Relaxed structures: I41/amd Sn(101) on Cmcm TiSi2(021)

7 cells of Sn(101) on 5 of TiSi2(021), with [13-1] along [31-2]; the film is strained by −0.1% and −0.9% in the plane and +0.6% along its normal. The learned potential PET-MAD placed the film on the substrate, for up to three pairs of terminations. DFT then relaxed up to 6 Å on each side of the interface, with the rest of the substrate held and the rest of the film rigid, and the same atoms of each slab alone.

The strained slab of I41/amd Sn(101) alone (Sn70), relaxed in r2SCAN+rVV10:
70
Lattice="5.2836 7.6333 0 -12.3284 7.6333 0 0 0 25.6" pbc="T T F"
Sn -3.911 8.797 6.655
Sn -7.74 14.223 6.71
Sn -0.099 3.226 6.827
Sn -4.46 4.474 6.969
Sn 0.29 7.786 7.186
Sn -8.227 10.011 7.16
Sn -8.823 5.717 7.281
Sn -10.555 8.098 7.556
Sn 2.371 4.734 7.66
Sn -1.766 5.61 7.692
Sn -6.048 6.894 7.664
Sn 3.029 8.934 7.742
Sn -1.413 10.173 7.652
Sn -5.488 11.092 7.721
Sn -3.136 7.733 9.43
Sn -6.917 13.164 9.448
Sn -3.609 3.265 9.63
Sn 0.642 2.285 9.671
Sn -7.346 8.685 9.741
Sn 1.21 6.527 9.779
Sn -2.547 11.981 9.791
Sn -9.622 6.807 10.333
Sn -5.226 5.752 10.385
Sn -0.538 8.966 10.367
Sn -9.024 11.175 10.355
Sn -1.058 4.641 10.465
Sn 3.805 7.912 10.486
Sn -4.784 10.081 10.489
Sn -2.776 2.052 12.512
Sn 2.004 5.324 12.512
Sn -2.273 6.414 12.512
Sn -6.55 7.505 12.512
Sn -10.827 8.595 12.512
Sn -1.77 10.776 12.512
Sn -6.047 11.867 12.512
Sn -0.17 3.373 13.23
Sn -4.447 4.463 13.23
Sn -8.724 5.553 13.23
Sn 0.333 7.734 13.23
Sn -3.944 8.825 13.23
Sn -8.221 9.915 13.23
Sn -7.718 14.277 13.23
Sn -1.413 5.187 15.332
Sn -5.691 6.278 15.332
Sn -9.968 7.368 15.332
Sn 3.367 8.459 15.332
Sn -0.91 9.549 15.332
Sn -5.187 10.64 15.332
Sn -9.464 11.73 15.332
Sn 0.687 2.144 16.054
Sn -3.59 3.235 16.054
Sn 1.191 6.506 16.054
Sn -3.087 7.597 16.054
Sn -7.364 8.687 16.054
Sn -2.583 11.959 16.054
Sn -6.861 13.049 16.054
Sn -0.615 4.04 18.076
Sn -4.892 5.13 18.076
Sn -9.169 6.221 18.076
Sn 4.166 7.311 18.076
Sn -0.111 8.402 18.076
Sn -4.389 9.492 18.076
Sn -8.666 10.583 18.076
Sn -2.764 2.054 18.756
Sn 2.017 5.325 18.756
Sn -2.26 6.416 18.756
Sn -6.538 7.506 18.756
Sn -10.815 8.597 18.756
Sn -1.757 10.778 18.756
Sn -6.034 11.868 18.756
